Relaxed surfaces of CoSbS (P213)

Miller indices refer to the conventional cell with roughly a = 5.8 Å. A slab's termination, or an adsorbate's site, needn't be the most stable one. Unless it was free, the lattice is the bulk crystal's, which may come from another functional.

A (100) slab (8 Co, 8 S and 8 Sb atoms), relaxed in r2SCAN+rVV10:
24
Lattice="5.8116 0 0 0 5.8116 0 0 0 24.4752" pbc="T T F"
Sb 2.062 2.01 7.116
S 0.737 4.961 7.333
Co 5.726 3.025 7.913
Co 2.704 5.698 8.206
S 3.599 3.59 8.473
Sb 5.047 0.729 8.561
S 2.187 0.787 10.097
Sb 0.744 3.707 10.079
Co 3 2.835 10.674
Co 0.089 0.167 10.886
S 5.093 2.245 11.493
Sb 3.641 5.117 11.508
Sb 2.17 2.211 12.967
S 0.719 5.151 12.983
Co 5.722 3.073 13.589
Co 2.812 5.741 13.802
Sb 5.068 0.801 14.397
S 3.625 3.693 14.378
Sb 0.764 3.634 15.914
S 2.212 0.684 16.002
Co 3.108 2.793 16.269
Co 0.086 0.119 16.562
S 5.075 2.055 17.142
Sb 3.749 4.916 17.359

A (210) slab (16 Co, 16 S and 16 Sb atoms), relaxed in r2SCAN+rVV10:
48
Lattice="5.8116 0 0 0 12.9951 0 0 0 24.5843" pbc="T T F"
Sb 3.99 1.483 7.804
Sb 0.306 4.938 7.828
S 1.274 0.292 8.026
S 3.475 11.252 7.976
S 4.91 8.219 8.159
Co 2.97 9.23 8.35
Co 5.237 12.345 8.452
Sb 2.032 6.961 8.62
Sb 0.626 10.137 8.699
S 1.896 3.284 8.9
Co 0.214 1.707 9.177
Co 2.893 12.795 9.504
Co 5.639 6.653 9.733
S 3.522 6.087 10.47
Sb 3.647 9.422 10.677
S 4.951 2.933 10.763
Sb 5.05 12.731 10.8
Co 2.88 3.913 10.86
Co 0.098 10.373 11.137
Sb 2.11 1.578 11.268
Sb 0.622 4.885 11.322
S 0.64 8.109 11.282
S 2.182 11.359 11.271
Co 2.739 7.618 12.134
Co 5.645 1.479 12.45
S 3.546 0.988 13.302
Sb 3.527 4.212 13.262
Sb 5.016 7.518 13.316
S 5.088 10.733 13.314
Co 3.004 11.719 13.447
Co 5.785 5.183 13.724
S 2.046 6.164 13.821
Sb 2.144 9.361 13.785
Sb 0.741 12.67 13.907
S 0.616 3.009 14.115
Co 2.734 2.444 14.852
Co 5.798 9.297 15.08
Co 3.12 7.389 15.408
S 4.801 5.812 15.684
Sb 3.532 11.955 15.886
Sb 4.938 2.135 15.964
Co 2.331 9.747 16.132
Co 0.064 12.861 16.235
S 2.005 0.878 16.425
S 4.18 8.805 16.558
S 0.569 10.84 16.608
Sb 3.212 4.159 16.757
Sb 1.084 7.614 16.781

A (110) slab (12 Co, 12 S and 12 Sb atoms), relaxed in r2SCAN+rVV10 with the first 12 atoms held:
36
Lattice="5.8116 0 0 0 8.2188 0 0 0 25.5985" pbc="T T F"
S 2.199 1 11.249
Co 5.709 4.255 11.249
Sb 3.645 7.174 11.249
Co 0.103 0 11.395
S 3.613 4.109 12.249
S 0.707 6.164 12.304
Co 3.008 2.055 13.159
S 5.105 1.055 13.304
Sb 0.739 3.1 13.304
Co 2.803 6.019 13.304
Sb 2.167 0 14.314
Sb 5.073 6.164 14.349
Sb 3.86 3.013 6.963
S 1.968 4.859 7.417
S 1.279 1.808 7.534
Co 5.228 1.036 8.134
Co 0.196 3.54 8.118
S 3.491 8.042 8.062
Co 2.932 6.157 9.028
Co 2.924 1.739 9.087
S 4.984 5.2 9.205
Sb 0.636 7.287 9.165
Sb 2.155 3.997 10.095
Sb 5.091 2.08 10.279
Sb 3.675 3.078 15.313
Co 5.73 0.14 15.367
S 2.16 5.101 15.362
Co 0.116 4.132 15.51
S 3.633 0.003 16.334
S 0.749 2.105 16.497
Co 2.985 6.129 17.09
Co 2.921 1.893 17.304
S 5.046 5.223 17.305
Sb 0.789 7.292 17.465
Sb 5.138 1.813 18.583
Sb 2.952 4.042 18.556

A (211) slab (20 Co, 20 S and 20 Sb atoms), relaxed in r2SCAN+rVV10 with the first 18 atoms held:
60
Lattice="8.2188 0 0 0 10.066 0 0 0 25.8915" pbc="T T F"
Sb 1.01 5.46 11.135
S 3.109 7.98 11.14
Co 3.964 3.296 11.634
Co 0 3.296 11.885
S 7.164 1.269 12.326
Sb 5.154 8.815 12.321
Co 6.309 6.651 12.82
Sb 2.055 0.398 12.904
S 2.055 2.902 12.904
Sb 4.109 5.46 12.883
Co 2.055 6.888 12.904
S 0 7.98 12.872
Sb 5.119 2.104 13.507
S 7.219 4.625 13.513
Co 8.074 10.007 14.006
Co 4.109 10.007 14.258
Sb 1.045 5.46 14.693
S 3.055 7.98 14.699
S 6.945 7.466 7.436
Sb 4.614 4.97 7.586
Sb 4.086 2.12 7.93
Sb 2.029 7.095 8.042
S 0.047 4.5 8.126
Co 6.4 3.297 8.192
S 1.658 9.592 8.187
Co 7.617 9.346 8.269
Co 2.141 3.766 8.359
Sb 5.075 8.785 8.562
S 7.207 1.351 8.805
Co 8.037 6.623 9.195
Co 4.03 6.629 9.539
Sb 1.077 2.129 9.948
S 3.086 4.653 10.053
S 4.136 1.256 10.368
Co 2.215 9.996 10.449
Co 6.217 0.178 10.484
S 6.143 6.285 10.529
Sb 0.057 8.801 10.534
Sb 6.178 3.796 10.559
Sb 0.071 2.088 15.215
Co 2.256 3.298 15.159
S 4.119 4.616 15.286
Sb 6.101 7.123 15.28
S 6.09 9.625 15.315
Co 6.161 3.532 15.365
S 3.192 1.298 15.795
Sb 0.958 8.794 15.853
Co 3.889 6.684 16.417
Co 8.204 6.643 16.624
S 7.09 4.724 17.058
Co 1.809 0.5 17.243
Sb 5.203 2.085 17.274
Co 7.904 2.722 17.481
Co 6.189 9.815 17.477
S 1.973 6.191 17.552
Sb 2.017 3.628 17.666
Sb 3.793 8.971 17.86
S 8.092 0.717 18.189
S 7.042 7.811 18.217
Sb 5.241 6.05 18.395

A (110) slab (12 Co, 12 S and 12 Sb atoms), relaxed in r2SCAN+rVV10:
36
Lattice="5.8116 0 0 0 8.2188 0 0 0 26.6631" pbc="T T F"
S 3.113 8.181 7.349
Sb 0.608 7.363 8.005
Co 3.123 6.261 8.205
S 4.961 5.189 8.315
Co 2.778 1.753 8.416
Sb 5.248 2.033 8.995
Sb 2.151 4.093 9.122
Co 5.704 4.274 10.215
Sb 3.75 7.215 10.334
Co 0.209 0.029 10.384
S 2.269 1.008 10.354
S 3.616 4.083 11.223
S 0.765 6.182 11.285
Co 3.042 2.061 12.174
S 5.153 1.068 12.298
Sb 0.762 3.112 12.27
Co 2.842 6.001 12.304
Sb 2.215 0.002 13.342
Sb 5.121 6.162 13.321
Co 5.748 0.164 14.359
Sb 3.668 3.052 14.393
S 2.247 5.096 14.365
Co 0.137 4.104 14.489
S 0.71 2.081 15.44
S 3.671 8.201 15.378
S 5.175 5.156 16.309
Co 3.114 6.135 16.28
Sb 0.845 7.168 16.329
Co 2.798 1.89 16.448
Sb 5.057 2.071 17.541
Sb 2.342 4.131 17.668
Co 5.684 4.411 18.247
S 2.056 0.976 18.348
Co 0.217 8.122 18.458
Sb 3.513 7.02 18.658
S 0.207 6.202 19.314

A (100) slab (12 Co, 12 S and 12 Sb atoms), relaxed in r2SCAN+rVV10 with the first 16 atoms held:
36
Lattice="5.8116 0 0 0 5.8116 0 0 0 30.2868" pbc="T T F"
S 5.105 2.199 11.492
Sb 3.645 5.073 11.524
Sb 2.167 2.167 12.952
S 0.707 5.105 12.983
Co 5.709 3.008 13.588
Co 2.803 5.709 13.793
Sb 5.073 0.739 14.429
S 3.613 3.613 14.398
S 2.199 0.707 15.889
Sb 0.739 3.645 15.857
Co 3.008 2.803 16.494
Co 0.103 0.103 16.699
S 5.105 2.199 17.303
Sb 3.645 5.073 17.335
Sb 2.167 2.167 18.763
S 0.707 5.105 18.795
Sb 2.069 1.963 7.114
S 0.739 4.911 7.328
Co 5.73 2.974 7.912
Co 2.708 5.649 8.202
S 3.604 3.54 8.479
Sb 5.051 0.678 8.56
S 2.194 0.736 10.096
Sb 0.752 3.664 10.073
Co 3.007 2.793 10.673
Co 0.092 0.12 10.881
Co 5.72 3.025 19.406
Co 2.805 5.698 19.614
Sb 5.06 0.758 20.214
S 3.618 3.642 20.191
Sb 0.76 3.584 21.726
S 2.208 0.635 21.808
Co 3.104 2.743 22.085
Co 0.082 0.068 22.374
S 5.072 2.005 22.959
Sb 3.743 4.869 23.173
